Relaxed structures from a DFT study of a neutral Sn atom on Si's site in H-covered Si(001)-2×1, strained by −3.0% in its plane

They can include metastable forms, forms that only their symmetry keeps from distorting, and reference structures, such as a clean host or a free molecule. Many lattices were held, and may come from another functional. Learned potentials proposed many of the starting structures, and made any amorphous part.

A slab (48 H, 223 Si and 1 Sn atoms), relaxed in r2SCAN+rVV10 with the first 64 atoms held:
272
Lattice="14.9135 0 0 0 14.9135 0 0 0 32.5" pbc="T T F"
H 1.111 1.864 6
H 2.618 1.864 6
H 4.839 1.864 6
H 6.346 1.864 6
H 8.568 1.864 6
H 10.074 1.864 6
H 12.296 1.864 6
H 13.803 1.864 6
H 1.111 5.593 6
H 2.618 5.593 6
H 4.839 5.593 6
H 6.346 5.593 6
H 8.568 5.593 6
H 10.074 5.593 6
H 12.296 5.593 6
H 13.803 5.593 6
H 1.111 9.321 6
H 2.618 9.321 6
H 4.839 9.321 6
H 6.346 9.321 6
H 8.568 9.321 6
H 10.074 9.321 6
H 12.296 9.321 6
H 13.803 9.321 6
H 1.111 13.049 6
H 2.618 13.049 6
H 4.839 13.049 6
H 6.346 13.049 6
H 8.568 13.049 6
H 10.074 13.049 6
H 12.296 13.049 6
H 13.803 13.049 6
Si 0 1.864 6.993
Si 3.728 1.864 6.993
Si 7.457 1.864 6.993
Si 11.185 1.864 6.993
Si 0 5.593 6.993
Si 3.728 5.593 6.993
Si 7.457 5.593 6.993
Si 11.185 5.593 6.993
Si 0 9.321 6.993
Si 3.728 9.321 6.993
Si 7.457 9.321 6.993
Si 11.185 9.321 6.993
Si 0 13.049 6.993
Si 3.728 13.049 6.993
Si 7.457 13.049 6.993
Si 11.185 13.049 6.993
Si 0 0 8.38
Si 3.728 0 8.38
Si 7.457 0 8.38
Si 11.185 0 8.38
Si 0 3.728 8.38
Si 3.728 3.728 8.38
Si 7.457 3.728 8.38
Si 11.185 3.728 8.38
Si 0 7.457 8.38
Si 3.728 7.457 8.38
Si 7.457 7.457 8.38
Si 11.185 7.457 8.38
Si 0 11.185 8.38
Si 3.728 11.185 8.38
Si 7.457 11.185 8.38
Si 11.185 11.185 8.38
Si 1.865 0.003 9.76
Si 5.591 0 9.769
Si 9.322 0.001 9.762
Si 13.049 0 9.769
Si 1.864 3.729 9.762
Si 5.592 3.729 9.77
Si 9.321 3.728 9.762
Si 13.049 3.728 9.77
Si 1.865 7.457 9.762
Si 5.591 7.457 9.769
Si 9.322 7.457 9.762
Si 13.048 7.457 9.769
Si 1.864 11.183 9.761
Si 5.592 11.185 9.77
Si 9.321 11.185 9.762
Si 13.049 11.185 9.77
Si 1.864 1.866 11.146
Si 9.321 1.865 11.146
Si 1.864 5.593 11.145
Si 9.321 5.593 11.146
Si 1.864 9.32 11.146
Si 9.321 9.321 11.146
Si 1.865 13.049 11.139
Si 9.321 13.049 11.145
Si 5.591 1.865 11.159
Si 13.049 1.864 11.159
Si 5.591 5.593 11.159
Si 13.049 5.593 11.159
Si 5.591 9.321 11.159
Si 13.049 9.32 11.159
Si 5.591 13.05 11.159
Si 13.05 13.049 11.16
Si 0.007 1.864 12.539
Si 3.719 1.866 12.541
Si 7.463 1.864 12.539
Si 11.177 1.864 12.54
Si 0.007 5.593 12.539
Si 3.719 5.593 12.54
Si 7.463 5.593 12.539
Si 11.177 5.593 12.54
Si 0.008 9.319 12.539
Si 3.72 9.32 12.541
Si 7.463 9.321 12.539
Si 11.178 9.321 12.54
Si 0.012 13.049 12.534
Si 3.716 13.051 12.536
Si 7.464 13.05 12.538
Si 11.177 13.05 12.539
Si 3.708 0 13.925
Si 7.467 0 13.926
Si 11.171 0 13.927
Si 0.01 3.729 13.927
Si 3.712 3.731 13.929
Si 7.465 3.729 13.926
Si 11.171 3.729 13.927
Si 0.012 7.455 13.929
Si 3.712 7.456 13.929
Si 7.466 7.457 13.927
Si 11.172 7.457 13.927
Si 0.017 11.186 13.922
Si 3.709 11.188 13.923
Si 7.466 11.186 13.925
Si 11.172 11.186 13.926
Si 0.016 14.911 13.924
Si 1.862 0.004 15.345
Si 9.319 0.001 15.338
Si 1.86 3.73 15.341
Si 5.589 3.73 15.291
Si 9.317 3.728 15.336
Si 13.048 3.729 15.291
Si 1.862 7.456 15.343
Si 5.589 7.456 15.292
Si 9.319 7.458 15.337
Si 13.048 7.456 15.292
Si 1.863 11.182 15.342
Si 5.585 11.191 15.283
Si 9.319 11.185 15.337
Si 13.055 11.19 15.282
Si 5.585 14.908 15.283
Si 13.053 14.907 15.284
Si 1.863 1.871 16.744
Si 5.581 1.857 16.658
Si 9.319 1.866 16.734
Si 13.058 1.856 16.658
Si 1.863 5.592 16.742
Si 5.591 5.593 16.674
Si 9.32 5.592 16.732
Si 13.047 5.592 16.674
Si 1.864 9.318 16.744
Si 5.582 9.329 16.658
Si 9.321 9.321 16.734
Si 13.059 9.329 16.658
Si 1.863 13.049 16.736
Si 5.589 13.05 16.669
Si 9.32 13.049 16.733
Si 13.052 13.048 16.669
Si 3.763 1.868 18.097
Si 7.408 1.854 18.073
Si 11.23 1.854 18.073
Si 14.876 1.869 18.097
Si 3.761 5.593 18.097
Si 7.425 5.592 18.091
Si 11.213 5.593 18.092
Si 14.877 5.592 18.097
Si 3.765 9.318 18.097
Si 7.41 9.332 18.072
Si 11.232 9.333 18.073
Si 14.877 9.318 18.097
Si 3.759 13.05 18.092
Si 7.421 13.05 18.087
Si 11.219 13.049 18.087
Si 14.88 13.049 18.092
Si 3.775 0.001 19.481
Si 7.409 -0.001 19.476
Si 11.234 -0.001 19.475
Si 14.867 0.001 19.48
Si 3.784 3.733 19.491
Si 7.388 3.713 19.459
Si 11.253 3.713 19.46
Si 14.856 3.733 19.492
Si 3.783 7.454 19.491
Si 7.388 7.472 19.458
Si 11.254 7.474 19.459
Si 14.858 7.453 19.49
Si 3.775 11.185 19.481
Si 7.407 11.186 19.474
Si 11.233 11.187 19.476
Si 14.866 11.185 19.48
Si 9.321 3.607 20.695
Si 9.32 7.577 20.693
Si 1.864 0.001 20.779
Si 1.864 3.726 20.775
Si 1.863 7.461 20.777
Si 1.863 11.185 20.778
Si 9.319 11.204 20.771
Si 9.321 14.893 20.771
Si 5.594 0.001 20.954
Si 13.049 0.001 20.955
Si 5.603 3.736 20.977
Si 13.039 3.736 20.978
Si 5.602 7.45 20.976
Si 13.04 7.449 20.977
Si 5.594 11.186 20.954
Si 13.048 11.185 20.955
Si 9.32 1.826 22.131
Si 1.862 1.865 22.137
Si 1.864 5.593 22.124
Si 1.863 9.322 22.137
Si 9.319 9.357 22.13
Si 1.863 13.05 22.134
Si 9.32 13.049 22.133
Sn 9.321 5.593 22.203
Si 5.593 1.862 22.379
Si 13.047 1.862 22.379
Si 5.591 5.593 22.419
Si 13.051 5.593 22.421
Si 5.594 9.324 22.377
Si 13.048 9.324 22.378
Si 13.05 13.05 22.372
Si 5.593 13.05 22.371
Si 3.633 1.864 23.649
Si 7.555 1.866 23.646
Si 11.085 1.867 23.644
Si 0.115 5.593 23.643
Si 3.614 5.593 23.641
Si 3.634 9.321 23.648
Si 7.555 9.318 23.646
Si 11.086 9.318 23.643
Si 0.094 13.05 23.648
Si 3.634 13.05 23.644
Si 7.551 13.05 23.644
Si 11.091 13.05 23.642
Si 0.093 1.864 23.651
Si 0.094 9.321 23.651
Si 7.419 5.593 23.881
Si 11.223 5.594 23.882
Si 0.668 -0.001 24.914
Si 3.06 -0.001 24.911
Si 8.126 -0.001 24.909
Si 10.517 0 24.906
Si 0.669 3.728 24.913
Si 3.059 3.728 24.912
Si 0.67 7.457 24.915
Si 3.061 7.457 24.911
Si 0.67 11.187 24.911
Si 3.062 11.187 24.909
Si 8.126 11.187 24.906
Si 10.518 11.187 24.904
Si 8.118 3.683 24.994
Si 10.525 3.684 24.994
Si 8.117 7.503 24.995
Si 10.525 7.504 24.995
H 7.545 0.001 26.283
H 11.101 0.001 26.279
H 0.084 3.735 26.285
H 3.646 3.735 26.283
H 0.085 7.45 26.287
H 3.649 7.451 26.282
H 0.091 11.188 26.286
H 3.643 11.188 26.283
H 7.546 11.184 26.28
H 11.1 11.184 26.278
H 0.088 14.911 26.289
H 3.643 14.911 26.284
H 7.582 3.529 26.379
H 11.062 3.528 26.379
H 7.581 7.657 26.38
H 11.062 7.66 26.38

A slab (48 H, 223 Si and 1 Sn atoms), relaxed in r2SCAN+rVV10 with the first 64 atoms held:
272
Lattice="14.9135 0 0 0 14.9135 0 0 0 32.5" pbc="T T F"
H 1.111 1.864 6
H 2.618 1.864 6
H 4.839 1.864 6
H 6.346 1.864 6
H 8.568 1.864 6
H 10.074 1.864 6
H 12.296 1.864 6
H 13.803 1.864 6
H 1.111 5.593 6
H 2.618 5.593 6
H 4.839 5.593 6
H 6.346 5.593 6
H 8.568 5.593 6
H 10.074 5.593 6
H 12.296 5.593 6
H 13.803 5.593 6
H 1.111 9.321 6
H 2.618 9.321 6
H 4.839 9.321 6
H 6.346 9.321 6
H 8.568 9.321 6
H 10.074 9.321 6
H 12.296 9.321 6
H 13.803 9.321 6
H 1.111 13.049 6
H 2.618 13.049 6
H 4.839 13.049 6
H 6.346 13.049 6
H 8.568 13.049 6
H 10.074 13.049 6
H 12.296 13.049 6
H 13.803 13.049 6
Si 0 1.864 6.993
Si 3.728 1.864 6.993
Si 7.457 1.864 6.993
Si 11.185 1.864 6.993
Si 0 5.593 6.993
Si 3.728 5.593 6.993
Si 7.457 5.593 6.993
Si 11.185 5.593 6.993
Si 0 9.321 6.993
Si 3.728 9.321 6.993
Si 7.457 9.321 6.993
Si 11.185 9.321 6.993
Si 0 13.049 6.993
Si 3.728 13.049 6.993
Si 7.457 13.049 6.993
Si 11.185 13.049 6.993
Si 0 0 8.38
Si 3.728 0 8.38
Si 7.457 0 8.38
Si 11.185 0 8.38
Si 0 3.728 8.38
Si 3.728 3.728 8.38
Si 7.457 3.728 8.38
Si 11.185 3.728 8.38
Si 0 7.457 8.38
Si 3.728 7.457 8.38
Si 7.457 7.457 8.38
Si 11.185 7.457 8.38
Si 0 11.185 8.38
Si 3.728 11.185 8.38
Si 7.457 11.185 8.38
Si 11.185 11.185 8.38
Si 1.865 0 9.763
Si 5.592 0 9.768
Si 9.321 0 9.762
Si 13.049 0 9.764
Si 1.864 3.728 9.764
Si 5.592 3.728 9.769
Si 9.321 3.728 9.764
Si 13.049 3.727 9.769
Si 1.865 7.457 9.763
Si 5.592 7.457 9.769
Si 9.322 7.457 9.763
Si 13.048 7.457 9.768
Si 1.864 11.186 9.764
Si 5.592 11.186 9.77
Si 9.321 11.186 9.763
Si 13.049 11.186 9.769
Si 1.865 1.863 11.147
Si 9.32 1.863 11.147
Si 1.865 5.593 11.148
Si 9.321 5.592 11.147
Si 1.864 9.321 11.147
Si 9.321 9.321 11.147
Si 1.865 13.05 11.148
Si 9.32 13.05 11.147
Si 5.591 1.863 11.158
Si 13.048 1.859 11.153
Si 5.592 5.593 11.158
Si 13.049 5.593 11.157
Si 5.592 9.321 11.158
Si 13.048 9.321 11.157
Si 5.591 13.051 11.158
Si 13.048 13.054 11.154
Si 0.003 1.858 12.535
Si 3.722 1.862 12.541
Si 7.461 1.862 12.54
Si 11.181 1.858 12.536
Si 0.005 5.593 12.539
Si 3.722 5.593 12.541
Si 7.463 5.593 12.539
Si 11.179 5.593 12.54
Si 0.005 9.32 12.539
Si 3.721 9.321 12.541
Si 7.463 9.321 12.539
Si 11.179 9.321 12.54
Si 0.003 13.054 12.536
Si 3.722 13.052 12.542
Si 7.461 13.052 12.54
Si 11.18 13.055 12.537
Si 0.011 -0.001 13.932
Si 3.718 0 13.933
Si 7.465 0 13.932
Si 11.172 0 13.933
Si 0.002 3.722 13.918
Si 3.715 3.727 13.927
Si 7.465 3.727 13.925
Si 11.178 3.722 13.918
Si 0.008 7.456 13.927
Si 3.715 7.457 13.929
Si 7.467 7.457 13.927
Si 11.174 7.457 13.928
Si 0.003 11.19 13.92
Si 3.716 11.187 13.927
Si 7.465 11.187 13.925
Si 11.179 11.191 13.919
Si 1.865 0 15.344
Si 5.592 0 15.303
Si 9.317 0 15.344
Si 13.048 -0.001 15.298
Si 1.853 3.715 15.323
Si 5.59 3.727 15.295
Si 9.327 3.716 15.322
Si 13.047 3.727 15.293
Si 1.861 7.456 15.337
Si 5.591 7.458 15.293
Si 9.32 7.457 15.336
Si 13.047 7.457 15.297
Si 1.854 11.197 15.324
Si 5.59 11.187 15.295
Si 9.326 11.197 15.322
Si 13.047 11.185 15.294
Si 1.866 1.865 16.739
Si 5.59 1.867 16.681
Si 9.315 1.867 16.739
Si 13.047 1.866 16.676
Si 1.847 5.575 16.713
Si 5.59 5.593 16.672
Si 9.332 5.576 16.713
Si 13.046 5.591 16.675
Si 1.847 9.337 16.714
Si 5.59 9.321 16.673
Si 9.332 9.338 16.713
Si 13.046 9.321 16.677
Si 1.866 13.048 16.739
Si 5.59 13.047 16.681
Si 9.313 13.047 16.738
Si 13.046 13.047 16.676
Si 3.759 1.866 18.105
Si 7.42 1.868 18.104
Si 11.212 1.867 18.093
Si 14.882 1.868 18.093
Si 3.736 5.567 18.064
Si 7.443 5.568 18.065
Si 11.212 5.593 18.093
Si 14.88 5.592 18.093
Si 3.736 9.345 18.066
Si 7.443 9.346 18.066
Si 11.212 9.321 18.094
Si 14.88 9.321 18.094
Si 3.759 13.046 18.105
Si 7.419 13.047 18.105
Si 11.211 13.047 18.093
Si 14.881 13.047 18.093
Si 3.648 7.456 19.386
Si 7.53 7.457 19.385
Si 3.775 -0.001 19.494
Si 7.404 0.001 19.493
Si 11.221 0 19.476
Si 14.869 0.001 19.475
Si 3.775 3.733 19.496
Si 7.406 3.733 19.497
Si 11.228 3.73 19.482
Si 14.868 3.731 19.483
Si 11.239 7.456 19.486
Si 14.853 7.457 19.486
Si 3.775 11.18 19.498
Si 7.405 11.181 19.496
Si 11.227 11.184 19.483
Si 14.867 11.184 19.483
Si 1.859 0 20.786
Si 9.317 0.001 20.786
Si 1.861 3.73 20.788
Si 9.32 3.73 20.786
Si 1.834 7.457 20.795
Si 9.344 7.456 20.793
Si 1.86 11.184 20.788
Si 9.319 11.185 20.787
Si 13.045 0 20.938
Si 5.59 0.001 20.978
Si 5.59 3.704 20.983
Si 13.048 3.731 20.954
Sn 5.589 7.457 20.998
Si 13.047 7.457 20.955
Si 5.591 11.211 20.984
Si 13.047 11.183 20.954
Si 1.859 1.865 22.143
Si 9.318 1.866 22.143
Si 1.857 13.05 22.143
Si 9.317 13.049 22.143
Si 1.87 5.588 22.154
Si 9.308 5.587 22.153
Si 1.87 9.326 22.154
Si 9.308 9.325 22.152
Si 5.589 1.853 22.401
Si 13.046 1.858 22.357
Si 13.047 5.595 22.372
Si 13.047 9.319 22.372
Si 5.589 13.063 22.401
Si 13.046 13.056 22.358
Si 5.59 5.451 22.53
Si 5.59 9.463 22.53
Si 0.078 1.858 23.642
Si 11.1 1.86 23.641
Si 0.077 13.055 23.644
Si 11.099 13.056 23.64
Si 3.619 1.869 23.667
Si 7.558 1.869 23.67
Si 0.086 5.591 23.655
Si 3.602 5.56 23.72
Si 7.578 5.561 23.72
Si 11.093 5.592 23.651
Si 0.086 9.322 23.655
Si 11.093 9.324 23.651
Si 3.602 9.354 23.719
Si 7.578 9.354 23.72
Si 3.619 13.045 23.666
Si 7.558 13.046 23.67
Si 0.651 0 24.915
Si 3.042 0 24.919
Si 8.138 0.001 24.922
Si 10.529 0.001 24.912
Si 0.614 3.715 24.925
Si 10.566 3.718 24.924
Si 0.655 7.457 24.925
Si 3.048 7.457 24.948
Si 8.135 7.458 24.948
Si 10.528 7.458 24.92
Si 0.615 11.197 24.925
Si 10.566 11.198 24.924
Si 2.998 3.701 24.967
Si 8.181 3.702 24.967
Si 2.999 11.213 24.967
Si 8.182 11.213 24.967
H 0.06 0.002 26.285
H 3.619 -0.001 26.295
H 7.564 -0.001 26.299
H 11.124 0 26.28
H 3.573 3.68 26.343
H 7.609 3.68 26.345
H 11.185 3.714 26.281
H 14.911 3.711 26.283
H 0.062 7.456 26.293
H 3.612 7.458 26.329
H 7.576 7.459 26.331
H 11.125 7.459 26.288
H -0.001 11.2 26.284
H 3.574 11.235 26.343
H 7.61 11.232 26.345
H 11.186 11.202 26.281

A slab (48 H, 223 Si and 1 Sn atoms), relaxed in r2SCAN+rVV10 with the first 64 atoms held:
272
Lattice="14.9135 0 0 0 14.9135 0 0 0 32.5" pbc="T T F"
H 1.111 1.864 6
H 2.618 1.864 6
H 4.839 1.864 6
H 6.346 1.864 6
H 8.568 1.864 6
H 10.074 1.864 6
H 12.296 1.864 6
H 13.803 1.864 6
H 1.111 5.593 6
H 2.618 5.593 6
H 4.839 5.593 6
H 6.346 5.593 6
H 8.568 5.593 6
H 10.074 5.593 6
H 12.296 5.593 6
H 13.803 5.593 6
H 1.111 9.321 6
H 2.618 9.321 6
H 4.839 9.321 6
H 6.346 9.321 6
H 8.568 9.321 6
H 10.074 9.321 6
H 12.296 9.321 6
H 13.803 9.321 6
H 1.111 13.049 6
H 2.618 13.049 6
H 4.839 13.049 6
H 6.346 13.049 6
H 8.568 13.049 6
H 10.074 13.049 6
H 12.296 13.049 6
H 13.803 13.049 6
Si 0 1.864 6.993
Si 3.728 1.864 6.993
Si 7.457 1.864 6.993
Si 11.185 1.864 6.993
Si 0 5.593 6.993
Si 3.728 5.593 6.993
Si 7.457 5.593 6.993
Si 11.185 5.593 6.993
Si 0 9.321 6.993
Si 3.728 9.321 6.993
Si 7.457 9.321 6.993
Si 11.185 9.321 6.993
Si 0 13.049 6.993
Si 3.728 13.049 6.993
Si 7.457 13.049 6.993
Si 11.185 13.049 6.993
Si 0 0 8.38
Si 3.728 0 8.38
Si 7.457 0 8.38
Si 11.185 0 8.38
Si 0 3.728 8.38
Si 3.728 3.728 8.38
Si 7.457 3.728 8.38
Si 11.185 3.728 8.38
Si 0 7.457 8.38
Si 3.728 7.457 8.38
Si 7.457 7.457 8.38
Si 11.185 7.457 8.38
Si 0 11.185 8.38
Si 3.728 11.185 8.38
Si 7.457 11.185 8.38
Si 11.185 11.185 8.38
Si 1.865 0 9.757
Si 5.592 0 9.769
Si 9.322 0 9.762
Si 13.048 0 9.769
Si 1.864 3.728 9.762
Si 5.592 3.727 9.77
Si 9.321 3.729 9.763
Si 13.049 3.728 9.77
Si 1.865 7.457 9.761
Si 5.592 7.457 9.769
Si 9.322 7.457 9.763
Si 13.049 7.457 9.769
Si 1.864 11.186 9.762
Si 5.592 11.185 9.77
Si 9.321 11.186 9.763
Si 13.049 11.186 9.77
Si 1.864 1.86 11.141
Si 9.321 1.864 11.146
Si 1.864 5.593 11.145
Si 9.321 5.593 11.147
Si 1.864 9.321 11.145
Si 9.321 9.321 11.147
Si 1.865 13.053 11.141
Si 9.321 13.05 11.147
Si 5.592 1.863 11.16
Si 13.048 1.863 11.16
Si 5.591 5.592 11.159
Si 13.048 5.592 11.159
Si 5.591 9.321 11.159
Si 13.049 9.321 11.159
Si 5.592 13.05 11.16
Si 13.048 13.05 11.16
Si 0.01 1.859 12.535
Si 3.718 1.858 12.536
Si 7.465 1.863 12.541
Si 11.177 1.863 12.542
Si 0.008 5.593 12.538
Si 3.72 5.593 12.54
Si 7.463 5.593 12.54
Si 11.178 5.593 12.541
Si 0.007 9.32 12.538
Si 3.719 9.32 12.54
Si 7.463 9.321 12.539
Si 11.178 9.321 12.541
Si 0.01 13.054 12.535
Si 3.718 13.054 12.537
Si 7.464 13.051 12.541
Si 11.177 13.051 12.542
Si 0.01 0 13.93
Si 3.717 0 13.932
Si 7.468 0 13.932
Si 11.172 0.001 13.932
Si 0.019 3.722 13.918
Si 3.707 3.722 13.919
Si 7.468 3.728 13.927
Si 11.171 3.728 13.928
Si 0.01 7.456 13.928
Si 3.713 7.457 13.929
Si 7.465 7.457 13.928
Si 11.174 7.457 13.929
Si 0.019 11.19 13.918
Si 3.708 11.191 13.92
Si 7.468 11.185 13.927
Si 11.171 11.187 13.928
Si 1.863 0 15.341
Si 5.593 0.001 15.299
Si 9.32 -0.001 15.344
Si 13.048 0 15.299
Si 1.863 3.728 15.341
Si 5.582 3.716 15.277
Si 9.319 3.73 15.342
Si 13.058 3.716 15.277
Si 1.861 7.456 15.342
Si 5.589 7.456 15.294
Si 9.319 7.457 15.335
Si 13.049 7.457 15.295
Si 1.863 11.185 15.34
Si 5.582 11.196 15.278
Si 9.319 11.183 15.341
Si 13.058 11.197 15.277
Si 1.862 1.864 16.739
Si 5.591 1.867 16.676
Si 9.319 1.866 16.74
Si 13.047 1.866 16.676
Si 1.862 5.592 16.74
Si 5.575 5.575 16.652
Si 9.319 5.597 16.738
Si 13.063 5.575 16.652
Si 1.861 9.32 16.74
Si 5.576 9.337 16.653
Si 9.32 9.316 16.737
Si 13.062 9.339 16.652
Si 1.862 13.049 16.738
Si 5.591 13.048 16.675
Si 9.319 13.046 16.74
Si 13.047 13.048 16.676
Si 3.759 1.864 18.096
Si 7.423 1.869 18.098
Si 11.215 1.868 18.098
Si 14.879 1.864 18.096
Si 3.76 5.592 18.095
Si 7.401 5.571 18.066
Si 11.237 5.571 18.067
Si 14.877 5.592 18.096
Si 3.759 9.319 18.095
Si 7.402 9.342 18.066
Si 11.237 9.342 18.067
Si 14.877 9.321 18.096
Si 3.759 13.049 18.095
Si 7.423 13.045 18.097
Si 11.215 13.046 18.098
Si 14.879 13.048 18.096
Si 7.267 7.457 19.391
Si 11.374 7.456 19.391
Si 3.775 -0.001 19.485
Si 7.407 -0.001 19.482
Si 11.232 0 19.483
Si 14.864 -0.001 19.485
Si 3.774 3.728 19.485
Si 7.41 3.732 19.491
Si 11.231 3.732 19.492
Si 14.865 3.729 19.485
Si 3.763 7.455 19.49
Si 14.875 7.456 19.488
Si 3.775 11.184 19.483
Si 7.41 11.181 19.49
Si 11.231 11.182 19.491
Si 14.865 11.184 19.485
Si 1.862 -0.001 20.781
Si 9.319 0 20.779
Si 1.863 3.726 20.781
Si 9.32 3.7 20.793
Si 1.861 7.455 20.78
Sn 9.321 7.456 20.796
Si 1.863 11.184 20.78
Si 9.32 11.215 20.792
Si 5.594 -0.001 20.961
Si 13.047 0 20.962
Si 5.591 3.727 20.962
Si 13.05 3.727 20.964
Si 5.563 7.456 20.974
Si 13.076 7.457 20.976
Si 5.591 11.185 20.962
Si 13.049 11.186 20.964
Si 9.318 1.845 22.141
Si 1.862 1.862 22.139
Si 1.862 5.591 22.136
Si 1.862 9.319 22.136
Si 1.862 13.048 22.138
Si 9.318 13.069 22.142
Si 9.322 5.453 22.269
Si 9.321 9.461 22.268
Si 5.593 1.864 22.38
Si 13.046 1.863 22.383
Si 5.6 5.584 22.39
Si 13.041 5.585 22.392
Si 5.6 9.329 22.39
Si 13.04 9.329 22.392
Si 5.593 13.049 22.381
Si 13.045 13.05 22.383
Si 3.633 1.863 23.649
Si 3.632 5.592 23.648
Si 3.631 9.321 23.647
Si 3.632 13.048 23.65
Si 0.094 1.862 23.653
Si 7.552 1.865 23.657
Si 11.085 1.866 23.656
Si 0.095 5.591 23.652
Si 7.526 5.56 23.728
Si 11.115 5.56 23.73
Si 0.095 9.32 23.651
Si 7.526 9.354 23.727
Si 11.114 9.357 23.73
Si 0.093 13.049 23.653
Si 7.551 13.049 23.657
Si 11.085 13.05 23.657
Si 0.668 -0.001 24.918
Si 3.06 -0.001 24.915
Si 8.121 0 24.917
Si 10.515 0.001 24.917
Si 0.669 3.727 24.916
Si 3.061 3.727 24.914
Si 0.668 7.456 24.916
Si 3.06 7.456 24.913
Si 8.123 7.457 24.937
Si 10.517 7.459 24.937
Si 0.668 11.184 24.915
Si 3.059 11.184 24.914
Si 8.119 3.695 24.981
Si 10.521 3.695 24.982
Si 8.118 11.219 24.981
Si 10.52 11.221 24.983
H 0.089 -0.001 26.293
H 3.642 -0.001 26.288
H 7.542 0 26.292
H 11.095 0.001 26.291
H 0.09 3.727 26.29
H 3.643 3.728 26.287
H 0.089 7.456 26.291
H 3.642 7.457 26.286
H 7.567 7.458 26.322
H 11.073 7.459 26.322
H 0.088 11.183 26.29
H 3.641 11.184 26.288
H 7.547 3.617 26.357
H 11.093 3.616 26.358
H 7.546 11.295 26.357
H 11.092 11.298 26.359
